Relaxed point defects in ScAl3C3 (Pnma)

Each is one defect in a periodic cell, named by the atoms that it adds and removes. Nearby atoms may have rearranged, and its site needn't be the most stable one. Unless it was free, the lattice is the bulk crystal's, which may come from another functional.

C in place of one Sc atom (Al48C49Sc15, charge -2, atomic moments summing to 0.5 μB), loosely relaxed in r2SCAN+rVV10:
112
Lattice="0 6.6835 -5.7935 0 -6.6835 -5.7935 -16.6875 0 0" pbc="T T T"
Sc -8.329 0.833 -10.113
C -9.738 -0.829 -9.152
Al -6.14 -0.825 -9.187
C -4.162 -0.821 -9.181
Al -2.09 -0.755 -9.207
Al -2.09 2.423 -9.207
C -9.738 2.497 -9.153
Al -6.14 2.493 -9.189
C -4.162 2.489 -9.181
C -15.046 -0.955 -9.081
Al -12.79 -0.858 -9.118
Al -12.79 2.526 -9.117
C -15.045 2.623 -9.08
Al -14.631 0.834 -8.302
C -12.492 -2.541 -8.186
Al -10.503 -2.456 -8.229
C -6.959 -2.517 -8.201
Al -4.02 -2.478 -8.214
C -1.517 -2.472 -8.213
C -12.543 0.834 -8.201
Al -10.559 0.834 -8.202
C -6.95 0.835 -8.224
Al -3.938 0.834 -8.174
Al -14.505 -2.635 -8.137
C -1.603 0.834 -8.091
Sc -16.683 -0.823 -7.253
Sc -8.334 -0.825 -7.271
Sc -16.682 2.49 -7.253
Sc -8.335 2.494 -7.27
Sc -8.379 -4.18 -7.208
Sc -0.124 -4.128 -7.239
Al -12.374 -5.85 -6.296
C -9.92 -5.85 -6.256
Al -6.143 -5.85 -6.253
C -4.156 -5.85 -6.25
C -15.328 -2.567 -6.252
Al -6.181 -2.571 -6.3
Al -12.32 -2.524 -6.265
C -9.9 -2.507 -6.263
C -4.203 -2.475 -6.286
Al -2.201 -2.375 -6.26
C -15.143 0.833 -6.282
Al -12.824 0.834 -6.295
C -9.704 0.834 -6.291
Al -6.192 0.834 -6.344
Al -2.2 4.043 -6.261
C -4.203 4.143 -6.286
C -15.328 4.235 -6.252
Al -12.321 4.192 -6.265
C -9.901 4.175 -6.263
Al -6.181 4.238 -6.3
C -4.207 0.834 -6.242
Al -2.199 0.834 -6.167
Al -2.045 -5.849 -6.145
C -15.885 -5.846 -5.614
Al -10.507 -0.771 -5.362
Al -10.508 2.439 -5.363
C -12.555 -4.188 -5.282
C -6.979 -4.183 -5.311
Al -3.903 -4.155 -5.324
C -1.669 -4.058 -5.348
Al -14.536 -0.919 -5.276
C -12.529 -0.838 -5.323
C -6.799 -0.843 -5.287
Al -4.443 -0.833 -5.286
C -1.379 -0.812 -5.292
C -12.53 2.505 -5.323
C -6.799 2.511 -5.287
Al -4.443 2.501 -5.285
C -1.379 2.48 -5.293
Al -14.536 2.586 -5.276
C -1.668 5.727 -5.348
Al -3.903 5.823 -5.324
C -12.555 5.856 -5.283
C -6.978 5.85 -5.31
Al -10.536 -4.19 -5.217
Al -14.552 -4.093 -5.211
Al -14.552 5.76 -5.212
Al -10.535 5.858 -5.216
Sc -8.326 -2.521 -4.328
Sc -0.034 -2.524 -4.338
Sc -8.302 0.834 -4.346
Sc 0 0.834 -4.335
Sc -8.326 4.19 -4.329
Sc -0.035 4.192 -4.338
Al -2.178 -0.855 -3.445
C -15.295 -0.831 -3.389
Al -12.293 -0.847 -3.399
C -9.87 -0.84 -3.403
C -4.176 -0.835 -3.356
C -15.295 2.498 -3.389
Al -12.293 2.514 -3.399
C -9.871 2.509 -3.405
C -4.177 2.503 -3.356
Al -2.178 2.523 -3.447
Al -6.176 -0.823 -3.279
Al -6.176 2.49 -3.279
Al -14.426 0.833 -2.666
C -12.467 0.834 -2.454
Al -10.503 -2.56 -2.436
C -12.492 -2.475 -2.392
C -6.959 -2.5 -2.407
Al -4.021 -2.537 -2.421
C -1.515 -2.543 -2.42
Al -10.476 0.834 -2.423
C -6.994 0.833 -2.378
Al -3.901 0.834 -2.361
C -1.565 0.835 -2.403
Al -14.505 -2.381 -2.343
Sc -0.123 -0.886 -1.446
Sc -8.378 -0.836 -1.413
C -15.019 0.831 -0.791

C in place of one Al atom (Al47C49Sc16, charge +1), loosely relaxed in r2SCAN+rVV10:
112
Lattice="0 6.6835 -5.7935 0 -6.6835 -5.7935 -16.6875 0 0" pbc="T T T"
Sc -16.641 0.837 -10.163
Sc -8.308 0.834 -10.118
C -15.113 -0.824 -9.161
C -9.754 -0.825 -9.157
C -4.169 -0.839 -9.172
Al -2.162 -0.835 -9.231
C -15.121 2.497 -9.163
C -9.76 2.494 -9.157
C -4.169 2.51 -9.172
Al -2.162 2.506 -9.23
Al -12.709 -0.832 -9.087
Al -6.162 -0.837 -9.118
Al -12.691 2.502 -9.086
Al -6.162 2.507 -9.119
C -12.513 -2.574 -8.267
Al -10.523 -2.525 -8.305
Al -14.516 -2.537 -8.168
C -6.964 -2.511 -8.203
Al -3.998 -2.507 -8.201
C -1.516 -2.506 -8.203
Al -10.478 0.833 -8.158
C -6.935 0.836 -8.217
Al -3.994 0.835 -8.202
C -1.541 0.835 -8.207
Al -14.595 0.839 -8.109
C -12.522 0.835 -7.825
Sc -8.394 -4.187 -7.263
Sc -8.356 -0.826 -7.261
Sc -8.356 2.497 -7.262
Sc -0.043 -4.18 -7.216
Sc -0.079 -0.839 -7.229
Sc -0.078 2.51 -7.23
C -15.29 -5.848 -6.278
Al -12.314 -5.848 -6.265
C -9.898 -5.849 -6.279
Al -6.19 -5.848 -6.324
C -4.173 -5.848 -6.268
C -15.278 -2.505 -6.288
Al -12.278 -2.455 -6.327
C -9.951 -2.483 -6.283
Al -6.184 -2.514 -6.329
C -4.173 -2.509 -6.273
C -15.415 0.836 -6.293
C -12.518 0.836 -6.301
C -9.63 0.836 -6.279
Al -6.178 0.835 -6.335
C -4.174 0.835 -6.271
Al -12.279 4.126 -6.328
C -15.277 4.176 -6.287
C -9.949 4.154 -6.283
Al -6.183 4.184 -6.33
C -4.173 4.18 -6.273
Al -2.175 -5.849 -6.214
Al -2.183 -2.507 -6.208
Al -2.189 0.836 -6.205
Al -2.183 4.179 -6.208
C -12.519 -0.495 -5.541
C -12.519 2.165 -5.54
Al -14.492 -4.169 -5.362
Al -14.565 -0.795 -5.432
Al -14.566 2.466 -5.429
Al -14.492 5.84 -5.363
C -6.839 -4.176 -5.309
Al -4.345 -4.177 -5.305
C -1.372 -4.177 -5.306
C -12.51 -4.15 -5.259
C -6.785 -0.845 -5.3
Al -4.374 -0.838 -5.301
C -1.392 -0.843 -5.3
Al -10.459 -0.734 -5.318
Al -10.46 2.406 -5.32
C -6.785 2.515 -5.3
Al -4.374 2.509 -5.301
C -1.391 2.514 -5.3
C -12.509 5.82 -5.259
C -6.836 5.847 -5.308
Al -4.348 5.847 -5.305
C -1.37 5.848 -5.306
Al -10.509 -4.17 -5.237
Al -10.509 5.839 -5.235
Sc -16.647 -2.505 -4.363
Sc -16.671 0.835 -4.364
Sc -8.267 0.835 -4.35
Sc -16.646 4.175 -4.362
Sc -8.297 -2.499 -4.327
Sc -8.296 4.17 -4.328
Al -12.724 -0.756 -3.469
Al -12.711 2.426 -3.468
C -15.106 -0.826 -3.428
C -9.747 -0.823 -3.416
C -4.168 -0.835 -3.371
Al -2.163 -0.838 -3.429
C -15.112 2.495 -3.428
C -9.751 2.495 -3.418
C -4.168 2.505 -3.371
Al -2.163 2.509 -3.429
Al -6.161 -0.837 -3.306
Al -6.161 2.508 -3.307
Al -10.522 -2.484 -2.511
C -12.512 -2.439 -2.474
Al -10.527 0.835 -2.486
Al -14.515 -2.482 -2.374
C -6.963 -2.502 -2.41
Al -3.998 -2.505 -2.407
C -1.515 -2.506 -2.41
Al -14.523 0.836 -2.352
C -12.516 0.835 -2.403
C -6.958 0.836 -2.4
Al -4.001 0.835 -2.404
C -1.516 0.835 -2.407
Sc -8.392 -0.826 -1.468
Sc -0.043 -0.833 -1.423

Sc in place of one C atom (Al48C47Sc17, charge +1), loosely relaxed in r2SCAN+rVV10:
112
Lattice="0 6.6835 -5.7935 0 -6.6835 -5.7935 -16.6875 0 0" pbc="T T T"
Sc -0.034 0.835 -10.17
Sc -8.301 0.835 -10.078
Sc -11.652 0.835 -9.669
C -15.177 -0.905 -9.192
C -9.735 -0.79 -9.162
C -4.162 -0.839 -9.154
Al -2.166 -0.834 -9.215
C -9.735 2.461 -9.162
C -4.162 2.51 -9.154
Al -2.166 2.505 -9.215
C -15.177 2.576 -9.192
Al -13.044 -1.061 -9.09
Al -6.148 -0.842 -9.109
Al -6.149 2.513 -9.109
Al -13.044 2.731 -9.09
Al -10.548 -2.46 -8.262
Al -14.602 0.835 -8.256
C -12.563 -2.656 -8.187
C -6.935 -2.515 -8.176
Al -3.975 -2.513 -8.188
C -1.538 -2.514 -8.205
C -6.9 0.835 -8.18
Al -4.057 0.835 -8.187
C -1.487 0.835 -8.218
Al -14.597 -2.674 -8.121
Al -10.192 0.835 -7.865
Sc -8.372 -4.17 -7.263
Sc -0.048 -0.843 -7.255
Sc -0.049 2.514 -7.255
Sc -0.112 -4.198 -7.231
Sc -8.242 -0.877 -7.165
Sc -8.242 2.547 -7.165
Al -12.47 0.835 -6.71
Al -12.393 -5.848 -6.381
C -15.294 -5.848 -6.304
Al -6.181 -5.848 -6.292
C -4.175 -5.848 -6.26
C -15.319 -2.519 -6.284
Al -12.379 -2.521 -6.271
C -9.853 -2.466 -6.28
Al -6.15 -2.545 -6.297
C -4.16 -2.514 -6.261
C -15.287 0.835 -6.345
Al -6.158 0.836 -6.291
C -4.162 0.835 -6.257
C -9.852 4.137 -6.28
C -15.319 4.19 -6.284
Al -12.379 4.192 -6.271
Al -6.15 4.216 -6.297
C -4.159 4.185 -6.261
C -9.973 -5.848 -6.237
Al -2.202 -5.848 -6.21
Al -2.182 -2.496 -6.208
Al -2.181 0.835 -6.224
Al -2.182 4.167 -6.208
C -9.515 0.835 -6.099
Al -14.567 -4.18 -5.4
Al -14.508 -0.818 -5.422
C -12.504 -0.774 -5.431
C -12.504 2.445 -5.431
Al -14.508 2.489 -5.422
Al -14.567 5.851 -5.4
C -6.815 -4.181 -5.283
Al -4.315 -4.182 -5.289
C -1.407 -4.182 -5.306
Al -10.445 -4.078 -5.299
C -6.745 -0.857 -5.279
Al -10.483 -0.78 -5.277
Al -4.375 -0.843 -5.293
C -1.386 -0.833 -5.317
Al -10.483 2.451 -5.277
C -6.745 2.528 -5.279
Al -4.376 2.513 -5.293
C -1.386 2.504 -5.317
Al -10.445 5.748 -5.299
C -6.815 5.852 -5.283
Al -4.315 5.852 -5.289
C -1.407 5.853 -5.306
C -12.531 -4.199 -5.24
C -12.531 5.87 -5.24
Sc -16.663 -2.473 -4.373
Sc -16.652 0.835 -4.393
Sc -16.663 4.144 -4.372
Sc -8.283 -2.503 -4.29
Sc -8.268 0.835 -4.277
Sc -8.283 4.174 -4.29
Al -12.646 -0.784 -3.481
Al -12.646 2.454 -3.481
C -9.752 -0.85 -3.363
C -15.213 -0.799 -3.438
C -4.161 -0.832 -3.364
Al -2.169 -0.827 -3.446
C -15.213 2.47 -3.439
C -9.752 2.521 -3.363
C -4.161 2.503 -3.364
Al -2.169 2.498 -3.446
Al -6.139 -0.838 -3.288
Al -6.14 2.509 -3.288
Al -10.548 -2.553 -2.468
C -12.535 0.835 -2.475
Al -10.527 0.836 -2.471
C -6.935 -2.497 -2.383
Al -3.975 -2.5 -2.395
C -1.538 -2.499 -2.411
C -12.563 -2.357 -2.393
Al -14.553 0.835 -2.41
C -6.941 0.835 -2.372
Al -3.995 0.835 -2.395
C -1.538 0.835 -2.405
Al -14.596 -2.339 -2.327
Sc -8.372 -0.843 -1.469
Sc -0.112 -0.814 -1.437

Sc in place of one C atom (Al48C47Sc17, charge +3), loosely relaxed in r2SCAN+rVV10:
112
Lattice="0 6.6835 -5.7935 0 -6.6835 -5.7935 -16.6875 0 0" pbc="T T T"
Sc -8.267 0.833 -10.181
Sc -0.054 0.831 -10.213
Al -2.172 -0.842 -9.264
Al -2.174 2.506 -9.269
C -9.751 -0.863 -9.241
C -15.388 -0.844 -9.242
Al -6.143 -0.838 -9.173
C -4.166 -0.841 -9.217
Al -12.429 -0.632 -9.209
Al -12.448 2.293 -9.208
C -15.38 2.506 -9.241
C -9.743 2.53 -9.243
Al -6.144 2.5 -9.17
C -4.167 2.504 -9.217
Al -14.705 0.829 -8.367
Al -10.526 -2.521 -8.297
C -6.952 -2.507 -8.251
Al -10.334 0.837 -8.306
Al -4.001 -2.513 -8.248
C -1.53 -2.521 -8.241
Al -14.579 -2.33 -8.161
C -12.545 -2.298 -8.163
C -6.945 0.831 -8.241
Al -4.003 0.832 -8.245
C -1.554 0.832 -8.239
Sc -8.305 -4.175 -7.271
Sc -0.031 -4.147 -7.263
Sc -8.301 -0.858 -7.318
Sc -0.099 -0.826 -7.278
Sc -8.298 2.525 -7.32
Sc -0.1 2.491 -7.278
Sc -12.574 0.831 -6.745
C -9.838 -2.566 -6.352
Al -6.157 -2.502 -6.36
C -15.163 0.832 -6.367
C -9.848 4.231 -6.353
Al -6.158 4.171 -6.356
C -15.098 -5.853 -6.306
Al -12.822 -5.853 -6.332
C -9.676 -5.851 -6.258
Al -6.173 -5.855 -6.319
C -4.174 -5.851 -6.329
Al -2.191 -5.85 -6.342
C -15.286 -2.475 -6.292
C -4.169 -2.504 -6.32
Al -2.185 -2.51 -6.267
C -9.922 0.831 -6.299
Al -6.183 0.833 -6.341
C -4.186 0.833 -6.315
Al -2.202 0.833 -6.26
C -15.293 4.139 -6.293
C -4.17 4.169 -6.32
Al -2.186 4.173 -6.27
Al -12.403 -2.483 -6.233
Al -12.384 4.146 -6.237
Al -10.493 -4.233 -5.351
C -6.823 -4.172 -5.351
Al -4.287 -4.179 -5.355
C -1.415 -4.183 -5.376
Al -10.414 -0.965 -5.394
Al -14.547 -0.834 -5.38
C -6.869 -0.847 -5.359
Al -14.545 2.5 -5.383
C -6.871 2.513 -5.358
Al -10.411 2.626 -5.394
C -6.835 5.836 -5.35
Al -4.267 5.845 -5.355
C -1.423 5.847 -5.375
Al -10.492 5.9 -5.352
C -12.522 -4.203 -5.34
Al -14.55 -4.119 -5.321
Al -4.266 -0.837 -5.348
C -1.419 -0.822 -5.331
Al -4.264 2.502 -5.348
C -1.42 2.487 -5.332
Al -14.547 5.779 -5.32
C -12.521 5.864 -5.341
C -12.478 -0.793 -5.208
C -12.476 2.457 -5.208
Sc -8.273 -2.543 -4.385
Sc -0.024 -2.514 -4.385
Sc -8.346 0.831 -4.355
Sc -0.04 0.833 -4.393
Sc -8.276 4.206 -4.381
Sc -0.023 4.176 -4.384
Al -11.636 0.831 -4.311
C -15.078 -0.895 -3.386
Al -6.175 -0.874 -3.414
C -9.839 -0.774 -3.432
C -4.176 -0.836 -3.42
Al -2.18 -0.795 -3.426
C -9.835 2.44 -3.431
Al -6.175 2.539 -3.414
C -4.177 2.5 -3.419
Al -2.181 2.458 -3.427
C -15.076 2.561 -3.387
Al -12.928 -1.036 -3.287
Al -12.928 2.701 -3.289
Al -10.525 -2.499 -2.508
C -6.95 -2.511 -2.457
Al -4.004 -2.507 -2.455
Al -14.599 0.833 -2.455
C -12.502 0.832 -2.508
C -6.849 0.832 -2.464
Al -4.327 0.832 -2.46
C -1.358 0.832 -2.461
Al -14.58 -2.688 -2.366
C -12.546 -2.723 -2.372
C -1.528 -2.5 -2.448
Al -10.457 0.833 -2.231
Sc -0.032 -0.871 -1.469
Sc -8.304 -0.843 -1.479

Sc in place of one C atom (Al48C47Sc17, charge +5), loosely relaxed in r2SCAN+rVV10:
112
Lattice="0 6.6835 -5.7935 0 -6.6835 -5.7935 -16.6875 0 0" pbc="T T T"
Sc -8.283 0.837 -10.175
Sc -0.008 0.833 -10.094
C -15.131 -0.855 -9.155
Al -6.191 -0.854 -9.214
Al -12.773 -0.834 -9.215
C -9.658 -0.811 -9.212
C -4.205 -0.83 -9.191
Al -2.224 -0.798 -9.173
C -15.139 2.527 -9.156
Al -12.762 2.506 -9.216
C -9.664 2.479 -9.214
Al -6.189 2.539 -9.199
C -4.205 2.5 -9.191
Al -2.224 2.452 -9.189
Al -10.484 0.834 -8.401
Al -10.462 -2.355 -8.253
C -12.505 0.836 -8.292
Al -14.495 -2.605 -8.209
C -12.487 -2.454 -8.212
C -6.92 -2.512 -8.223
Al -4.239 -2.501 -8.224
C -1.464 -2.488 -8.227
C -6.836 0.836 -8.218
Al -4.374 0.835 -8.216
C -1.38 0.834 -8.207
Al -14.513 0.84 -8.147
Sc -0.081 -0.939 -7.297
Sc -8.299 -0.815 -7.289
Sc -8.3 2.487 -7.288
Sc -0.089 2.609 -7.301
Sc -8.357 -4.158 -7.241
Sc -0.114 -4.193 -7.211
Al -12.079 0.834 -6.454
C -15.375 -2.639 -6.35
C -9.939 0.834 -6.351
C -15.378 4.309 -6.354
Al -6.189 -5.853 -6.342
Al -12.264 -5.849 -6.303
C -9.9 -5.848 -6.283
C -4.204 -5.849 -6.302
Al -12.196 -2.525 -6.314
C -9.899 -2.504 -6.297
Al -6.194 -2.496 -6.292
C -4.204 -2.499 -6.293
Al -2.224 -2.504 -6.286
Al -6.186 0.832 -6.26
C -4.19 0.835 -6.292
Al -2.186 0.836 -6.311
Al -12.196 4.194 -6.311
C -9.901 4.173 -6.295
Al -6.188 4.173 -6.308
C -4.2 4.169 -6.293
Al -2.218 4.169 -6.268
C -15.39 -5.85 -6.228
Al -2.217 -5.844 -6.231
Al -14.529 -4.23 -5.379
C -6.916 5.839 -5.353
Al -14.528 5.896 -5.383
C -12.52 -4.173 -5.348
Al -10.493 -4.189 -5.251
C -6.906 -4.17 -5.349
Al -4.237 -4.177 -5.332
C -1.48 -4.177 -5.315
Al -14.474 -1.352 -5.298
C -12.532 -0.811 -5.324
Al -10.414 -0.84 -5.338
C -6.939 -0.826 -5.313
Al -4.21 -0.829 -5.323
C -1.44 -0.837 -5.334
C -12.533 2.478 -5.325
Al -10.414 2.508 -5.337
C -6.932 2.496 -5.317
Al -4.225 2.499 -5.324
C -1.435 2.506 -5.33
Al -14.483 3.002 -5.319
C -12.519 5.842 -5.347
Al -4.206 5.848 -5.331
C -1.49 5.848 -5.311
Al -10.492 5.859 -5.248
Sc -8.305 -2.528 -4.356
Sc -0.106 -2.529 -4.356
Sc -13.678 0.833 -4.405
Sc -8.3 4.198 -4.362
Sc -0.097 4.197 -4.35
Sc -8.288 0.832 -4.349
Sc -0.121 0.838 -4.276
C -15.225 -0.766 -3.472
C -15.224 2.435 -3.473
C -9.937 -0.869 -3.389
Al -2.208 -0.862 -3.419
Al -6.188 -0.825 -3.363
C -4.2 -0.837 -3.394
C -9.934 2.538 -3.389
Al -6.192 2.48 -3.371
C -4.203 2.506 -3.394
Al -2.213 2.548 -3.412
Al -12.094 -0.942 -3.327
Al -12.097 2.613 -3.329
Al -10.463 -2.659 -2.457
C -12.537 0.835 -2.491
C -12.488 -2.558 -2.417
C -6.956 -2.5 -2.428
Al -4.139 -2.515 -2.43
C -1.501 -2.526 -2.434
Al -14.497 -2.411 -2.416
Al -10.433 0.836 -2.418
C -7.022 0.833 -2.437
Al -4.019 0.835 -2.431
C -1.559 0.838 -2.434
Al -14.59 0.834 -2.167
Sc -8.36 -0.858 -1.447
Sc -0.118 -0.818 -1.414

Sc in place of one C atom (Al48C47Sc17, charge +7), loosely relaxed in r2SCAN+rVV10:
112
Lattice="0 6.6835 -5.7935 0 -6.6835 -5.7935 -16.6875 0 0" pbc="T T T"
Sc -8.212 0.849 -10.157
Sc -0.042 0.846 -10.144
Al -12.939 -0.83 -9.289
C -15.089 -0.799 -9.2
Al -6.09 -0.83 -9.212
C -4.121 -0.823 -9.171
C -15.124 2.517 -9.163
Al -6.082 2.489 -9.2
C -4.114 2.505 -9.173
Al -12.851 2.56 -9.153
C -9.661 2.621 -9.216
C -9.816 -0.808 -9.066
Al -2.138 -0.814 -9.143
Al -2.133 2.517 -9.149
Al -10.638 1.032 -8.872
Al -10.435 -2.764 -8.339
Al -14.615 -2.47 -8.186
C -6.858 -2.508 -8.209
Al -4.11 -2.491 -8.2
C -1.382 -2.472 -8.19
C -12.478 0.841 -8.159
C -6.877 0.835 -8.208
Al -4.11 0.842 -8.191
C -1.38 0.846 -8.179
Al -14.611 0.863 -8.191
C -12.483 -2.419 -8.148
Sc -8.146 -0.944 -7.329
Sc -8.189 2.613 -7.34
Sc -8.249 -4.224 -7.208
Sc -0.04 -4.171 -7.22
Sc -11.315 -0.796 -7.225
Sc -0.047 -0.809 -7.221
Sc -0.025 2.543 -7.222
Al -6.079 -5.864 -6.281
C -15.378 -5.831 -6.28
Al -12.266 -5.824 -6.292
C -9.883 -5.823 -6.273
C -4.109 -5.841 -6.283
Al -2.128 -5.826 -6.271
Al -6.093 -2.55 -6.277
C -4.117 -2.493 -6.271
Al -2.135 -2.46 -6.251
C -9.79 -2.399 -6.317
C -4.126 0.845 -6.268
Al -6.135 0.86 -6.286
C -15.237 4.231 -6.276
Al -12.663 4.24 -6.305
C -9.733 4.159 -6.256
Al -6.09 4.208 -6.269
C -4.116 4.184 -6.276
Al -2.135 4.174 -6.283
Al -12.938 -2.601 -6.204
C -15.084 -2.514 -6.24
Al -2.138 0.839 -6.241
C -15.065 0.893 -6.24
Al -12.926 0.988 -6.181
Al -14.561 5.935 -5.428
Al -14.563 -4.305 -5.316
C -12.519 -4.207 -5.263
C -6.862 -4.193 -5.328
Al -4.048 -4.171 -5.311
Al -10.506 -4.081 -5.333
C -1.419 -4.15 -5.295
Al -14.607 -0.811 -5.283
C -12.475 -0.799 -5.323
C -6.809 -0.83 -5.31
Al -4.261 -0.821 -5.309
C -1.31 -0.816 -5.305
C -6.873 2.502 -5.316
Al -4.127 2.514 -5.31
C -1.37 2.525 -5.3
Al -14.597 2.64 -5.269
C -12.544 2.613 -5.257
Al -10.524 5.815 -5.26
C -12.529 5.889 -5.345
C -6.883 5.852 -5.317
Al -4.005 5.857 -5.309
C -1.453 5.86 -5.295
Al -10.624 2.778 -5.151
Al -10.632 -1.308 -4.821
Sc -8.209 4.131 -4.4
Sc -16.68 -2.512 -4.328
Sc -8.179 -2.485 -4.337
Sc -16.684 0.868 -4.306
Sc -0.029 4.226 -4.35
Sc -8.185 0.799 -4.217
C -9.667 2.402 -3.458
C -15.115 -0.793 -3.355
C -4.119 -0.83 -3.382
Al -2.134 -0.845 -3.414
Al -6.096 2.497 -3.365
C -4.121 2.523 -3.379
Al -2.13 2.548 -3.387
Al -12.849 -0.78 -3.335
C -9.643 -0.845 -3.289
Al -6.094 -0.823 -3.325
C -15.134 2.549 -3.341
Al -12.805 2.546 -3.328
Al -10.523 0.812 -2.489
Al -14.578 -2.477 -2.376
C -12.529 -2.473 -2.427
Al -10.527 -2.519 -2.353
C -6.829 -2.517 -2.409
Al -4.132 -2.505 -2.414
C -1.384 -2.499 -2.418
C -6.892 0.838 -2.404
Al -3.997 0.845 -2.419
C -12.523 0.882 -2.41
C -1.444 0.857 -2.427
Al -14.546 0.879 -2.307
Sc -8.311 -0.824 -1.395
Sc -0.043 -0.809 -1.447

Sc in place of one C atom (Al48C47Sc17, charge +2, atomic moments summing to 0.6 μB), loosely relaxed in r2SCAN+rVV10:
112
Lattice="0 6.6835 -5.7935 0 -6.6835 -5.7935 -16.6875 0 0" pbc="T T T"
Sc -0.044 0.835 -10.174
Sc -8.306 0.835 -10.08
Sc -11.626 0.835 -9.692
Al -13.087 -1.079 -9.164
C -15.155 -0.901 -9.196
C -9.761 -0.781 -9.158
C -4.163 -0.837 -9.154
Al -2.168 -0.832 -9.21
C -9.76 2.452 -9.158
C -4.163 2.508 -9.154
Al -2.168 2.503 -9.21
C -15.155 2.571 -9.196
Al -13.087 2.749 -9.164
Al -6.149 -0.841 -9.112
Al -6.149 2.511 -9.112
Al -10.537 -2.455 -8.261
C -12.561 -2.612 -8.194
C -6.936 -2.514 -8.175
Al -3.978 -2.511 -8.188
C -1.533 -2.512 -8.204
Al -14.616 0.835 -8.246
C -6.905 0.835 -8.176
Al -4.075 0.835 -8.185
C -1.473 0.835 -8.216
Al -14.602 -2.67 -8.113
Al -10.189 0.835 -7.859
Sc -8.358 -4.168 -7.264
Sc -0.12 -4.2 -7.237
Sc -8.238 -0.878 -7.164
Sc -0.057 -0.844 -7.245
Sc -8.238 2.549 -7.164
Sc -0.057 2.514 -7.245
Al -12.461 0.835 -6.605
Al -12.389 -5.848 -6.388
C -15.301 -5.848 -6.313
Al -6.181 -5.848 -6.287
C -4.177 -5.848 -6.26
C -15.318 -2.517 -6.282
Al -12.379 -2.515 -6.278
C -9.847 -2.464 -6.283
Al -6.147 -2.547 -6.294
C -4.159 -2.513 -6.26
C -15.268 0.835 -6.339
Al -6.156 0.836 -6.285
C -4.161 0.835 -6.255
C -9.847 4.135 -6.283
C -15.318 4.188 -6.282
Al -12.379 4.185 -6.278
Al -6.147 4.218 -6.294
C -4.159 4.184 -6.26
C -9.976 -5.848 -6.234
Al -2.205 -5.848 -6.212
Al -2.183 -2.495 -6.209
Al -2.181 0.835 -6.226
Al -2.183 4.166 -6.209
C -9.531 0.835 -6.091
Al -14.579 -4.188 -5.43
Al -14.512 -0.824 -5.408
C -12.502 -0.788 -5.414
Al -14.512 2.495 -5.408
C -12.502 2.458 -5.414
Al -14.579 5.859 -5.43
C -12.53 -4.204 -5.258
C -6.831 -4.181 -5.282
Al -4.298 -4.182 -5.289
C -1.408 -4.182 -5.305
Al -10.434 -4.068 -5.314
C -6.757 -0.858 -5.278
Al -10.473 -0.79 -5.266
Al -4.367 -0.843 -5.291
C -1.381 -0.834 -5.315
Al -10.473 2.46 -5.266
C -6.757 2.529 -5.278
Al -4.367 2.513 -5.291
C -1.381 2.504 -5.315
Al -10.433 5.739 -5.314
C -12.53 5.875 -5.258
C -6.831 5.851 -5.281
Al -4.298 5.852 -5.289
C -1.408 5.852 -5.305
Sc -16.669 -2.475 -4.372
Sc -16.655 0.835 -4.386
Sc -16.67 4.146 -4.372
Sc -8.267 -2.502 -4.291
Sc -8.264 0.835 -4.273
Sc -8.267 4.172 -4.291
Al -12.635 -0.796 -3.466
Al -12.635 2.467 -3.466
C -9.754 -0.855 -3.358
C -15.211 -0.803 -3.433
C -4.161 -0.834 -3.363
Al -2.173 -0.829 -3.444
C -15.211 2.474 -3.433
C -9.754 2.526 -3.358
C -4.161 2.505 -3.363
Al -2.173 2.5 -3.444
Al -6.136 -0.837 -3.288
Al -6.136 2.507 -3.289
Al -10.537 -2.558 -2.468
C -12.533 0.835 -2.478
Al -10.52 0.835 -2.47
C -6.936 -2.499 -2.382
Al -3.978 -2.502 -2.395
C -1.533 -2.5 -2.411
C -12.561 -2.401 -2.401
Al -14.554 0.835 -2.416
C -6.941 0.835 -2.371
Al -3.996 0.835 -2.395
C -1.539 0.836 -2.407
Al -14.602 -2.342 -2.32
Sc -8.358 -0.844 -1.47
Sc -0.12 -0.812 -1.444
